Relaxed structures: NaLa2FeO6

In NaLa2FeO6, one La atom in 6 was replaced by Ti, Sr or Zr. All runs used one cell of 30 atoms, in which the atoms and the lattice relaxed.

Ti substituting for La in NaLa2FeO6 (R-3), 1 in 6, spin-polarized, relaxed in r2SCAN (doubtful: the result may have an error that comes from the set-up or the analysis):
30
Lattice="2.8077 -4.8632 0 2.8077 4.8632 0 0 0 13.2892" pbc="T T T"
Na 0 0 0.231
La 2.808 1.621 0.953
O 3.385 -2.927 1.075
O 1.388 -1.468 1.075
O 3.65 -0.468 1.075
Fe 2.808 -1.621 2.156
O 2.217 -3.169 3.343
O 4.443 -1.359 3.343
O 1.763 -0.336 3.343
Ti 0 0 3.953
Na 2.808 1.621 4.211
La 2.808 -1.621 5.395
O 4.184 0.369 5.538
O 1.035 1.055 5.538
O 3.204 3.439 5.538
Fe 0 0 6.702
O 2.395 -3.411 7.678
O 4.564 -1.083 7.678
O 1.464 -0.369 7.678
La 2.808 1.621 7.798
Na 2.808 -1.621 8.844
O 3.22 0.181 9.983
O 1.354 1.984 9.983
O 3.849 2.698 9.983
La 0 0 10.061
Fe 2.808 1.621 11.045
O 1.71 0.556 12.09
O 4.279 1.203 12.09
O 2.434 3.105 12.09
La 2.808 -1.621 12.226

Ti substituting for La in NaLa2FeO6 (R-3), 1 in 6, spin-polarized, relaxed in PBEsol (doubtful: the result may have an error that comes from the set-up or the analysis):
30
Lattice="2.7964 -4.8435 0 2.7964 4.8435 0 0 0 13.1749" pbc="T T T"
Na 0 0 0.238
La 2.796 1.615 0.856
O 3.377 -2.904 1.072
O 1.39 -1.472 1.072
O 3.623 -0.467 1.072
Fe 2.796 -1.615 2.146
O 2.245 -3.132 3.318
O 4.386 -1.334 3.318
O 1.758 -0.378 3.318
Ti 0 0 3.96
Na 2.796 1.615 4.144
La 2.796 -1.615 5.383
O 4.159 0.364 5.481
O 1.032 1.06 5.481
O 3.198 3.42 5.481
Fe 0 0 6.653
O 2.369 -3.395 7.623
O 4.552 -1.094 7.623
O 1.468 -0.354 7.623
La 2.796 1.615 7.734
Na 2.796 -1.615 8.764
O 3.22 0.173 9.902
O 1.336 1.969 9.902
O 3.833 2.702 9.902
La 0 0 9.96
Fe 2.796 1.615 10.94
O 1.71 0.532 12.001
O 4.277 1.215 12.001
O 2.402 3.097 12.001
La 2.796 -1.615 12.069

Ti substituting for La in NaLa2FeO6 (R-3), 1 in 6, spin-polarized, relaxed in r2SCAN+rVV10 (doubtful: the result may have an error that comes from the set-up or the analysis):
30
Lattice="2.7934 -4.8383 0 2.7934 4.8383 0 0 0 13.2302" pbc="T T T"
Na 0 0 0.225
La 2.793 1.613 0.97
O 3.355 -2.921 1.071
O 1.38 -1.446 1.071
O 3.645 -0.472 1.071
Fe 2.793 -1.613 2.15
O 2.191 -3.147 3.321
O 4.424 -1.368 3.321
O 1.766 -0.324 3.321
Ti 0 0 3.926
Na 2.793 1.613 4.19
La 2.793 -1.613 5.392
O 4.161 0.381 5.507
O 1.043 1.044 5.507
O 3.176 3.413 5.507
Fe 0 0 6.667
O 2.398 -3.384 7.64
O 4.525 -1.07 7.64
O 1.457 -0.385 7.64
La 2.793 1.613 7.76
Na 2.793 -1.613 8.807
O 3.19 0.172 9.94
O 1.347 1.99 9.94
O 3.843 2.677 9.94
La 0 0 10.015
Fe 2.793 1.613 11.003
O 1.689 0.56 12.043
O 4.257 1.183 12.043
O 2.434 3.095 12.043
La 2.793 -1.613 12.163

Sr substituting for La in NaLa2FeO6 (R-3), 1 in 6, spin-polarized, relaxed in r2SCAN:
30
Lattice="2.8399 -4.9188 0 2.8399 4.9188 0 0 0 13.207" pbc="T T T"
Na 0 0 0.012
O 3.282 -3.066 1.098
O 1.384 -1.31 1.098
O 3.854 -0.543 1.098
La 2.84 1.64 1.06
Fe 2.84 -1.64 2.187
O 1.753 -2.666 3.218
O 4.272 -2.068 3.218
O 2.495 -0.185 3.218
Sr 0 0 3.338
Na 2.84 1.64 4.402
La 2.84 -1.64 5.428
O 4.183 0.349 5.607
O 1.05 1.122 5.607
O 3.287 3.448 5.607
Fe 0 0 6.616
O 2.393 -3.478 7.69
O 4.655 -1.107 7.69
O 1.471 -0.334 7.69
La 2.84 1.64 7.73
Na 2.84 -1.64 8.806
La 0 0 9.862
O 3.278 0.189 9.963
O 1.364 1.985 9.963
O 3.877 2.745 9.963
Fe 2.84 1.64 11.01
La 2.84 -1.64 12.14
O 1.802 0.537 12.062
O 4.314 1.293 12.062
O 2.403 3.09 12.062

Sr substituting for La in NaLa2FeO6 (R-3), 1 in 6, spin-polarized, relaxed in PBEsol:
30
Lattice="2.8376 -4.9149 0 2.8376 4.9149 0 0 0 13.0518" pbc="T T T"
Na 0 0 0.013
O 3.31 -3.053 1.065
O 1.376 -1.34 1.065
O 3.826 -0.522 1.065
La 2.838 1.638 1.053
Fe 2.838 -1.638 2.16
O 1.772 -2.689 3.187
O 4.281 -2.036 3.187
O 2.46 -0.19 3.187
Sr 0 0 3.3
Na 2.838 1.638 4.351
La 2.838 -1.638 5.317
O 4.172 0.323 5.545
O 1.031 1.14 5.545
O 3.31 3.452 5.545
Fe 0 0 6.544
O 2.364 -3.491 7.621
O 4.679 -1.122 7.621
O 1.47 -0.302 7.621
La 2.838 1.638 7.654
Na 2.838 -1.638 8.698
La 0 0 9.739
O 3.298 0.198 9.832
O 1.36 1.959 9.832
O 3.854 2.757 9.832
Fe 2.838 1.638 10.88
O 1.817 0.522 11.922
O 4.315 1.313 11.922
O 2.381 3.08 11.922
La 2.838 -1.638 12.023

Sr substituting for La in NaLa2FeO6 (R-3), 1 in 6, spin-polarized, relaxed in r2SCAN+rVV10:
30
Lattice="2.8252 -4.8934 0 2.8252 4.8934 0 0 0 13.162" pbc="T T T"
Na 0 0 0.011
O 3.252 -3.06 1.097
O 1.375 -1.287 1.097
O 3.849 -0.547 1.097
La 2.825 1.631 1.072
Fe 2.825 -1.631 2.181
O 1.73 -2.646 3.208
O 4.252 -2.072 3.208
O 2.494 -0.175 3.208
Sr 0 0 3.315
Na 2.825 1.631 4.387
La 2.825 -1.631 5.424
O 4.162 0.364 5.585
O 1.059 1.107 5.585
O 3.255 3.422 5.585
Fe 0 0 6.591
O 2.396 -3.45 7.66
O 4.615 -1.094 7.66
O 1.465 -0.35 7.66
La 2.825 1.631 7.696
Na 2.825 -1.631 8.778
La 0 0 9.837
O 3.249 0.18 9.928
O 1.357 1.99 9.928
O 3.87 2.724 9.928
Fe 2.825 1.631 10.973
O 1.779 0.541 12.019
O 4.293 1.27 12.019
O 2.404 3.083 12.019
La 2.825 -1.631 12.093

Zr substituting for La in NaLa2FeO6 (R-3), 1 in 6, spin-polarized, relaxed in PBEsol (doubtful: the result may have an error that comes from the set-up or the analysis):
30
Lattice="2.82 -4.8844 0 2.82 4.8844 0 0 0 13.1022" pbc="T T T"
Na 0 0 0.158
La 2.82 1.628 0.916
O 3.38 -2.961 1.067
O 1.386 -1.447 1.067
O 3.694 -0.476 1.067
Fe 2.82 -1.628 2.126
O 2.106 -3.028 3.27
O 4.389 -1.547 3.27
O 1.965 -0.31 3.27
Zr 0 0 3.813
Na 2.82 1.628 4.212
La 2.82 -1.628 5.378
O 4.188 0.332 5.443
O 1.014 1.092 5.443
O 3.259 3.461 5.443
Fe 0 0 6.624
O 2.376 -3.435 7.589
O 4.607 -1.109 7.589
O 1.477 -0.34 7.589
La 2.82 1.628 7.736
Na 2.82 -1.628 8.728
O 3.27 0.189 9.843
O 1.348 1.958 9.843
O 3.842 2.738 9.843
La 0 0 9.895
Fe 2.82 1.628 10.896
O 1.756 0.525 11.946
O 4.307 1.258 11.946
O 2.397 3.101 11.946
La 2.82 -1.628 12.026

Zr substituting for La in NaLa2FeO6 (R-3), 1 in 6, spin-polarized, relaxed in r2SCAN+rVV10 (doubtful: the result may have an error that comes from the set-up or the analysis):
30
Lattice="2.8138 -4.8737 0 2.8138 4.8737 0 0 0 13.1437" pbc="T T T"
Na 0 0 0.144
La 2.814 1.625 1.016
O 3.349 -2.977 1.083
O 1.375 -1.412 1.083
O 3.717 -0.485 1.083
Fe 2.814 -1.625 2.137
O 2.056 -3.024 3.269
O 4.405 -1.581 3.269
O 1.981 -0.269 3.269
Zr 0 0 3.788
Na 2.814 1.625 4.245
La 2.814 -1.625 5.416
O 4.18 0.355 5.455
O 1.031 1.077 5.455
O 3.231 3.442 5.455
Fe 0 0 6.621
O 2.395 -3.413 7.596
O 4.572 -1.093 7.596
O 1.474 -0.368 7.596
La 2.814 1.625 7.724
Na 2.814 -1.625 8.756
La 0 0 9.911
O 3.23 0.18 9.883
O 1.355 1.987 9.883
O 3.857 2.707 9.883
Fe 2.814 1.625 10.946
O 1.732 0.549 11.983
O 4.286 1.226 11.983
O 2.423 3.099 11.983
La 2.814 -1.625 12.077
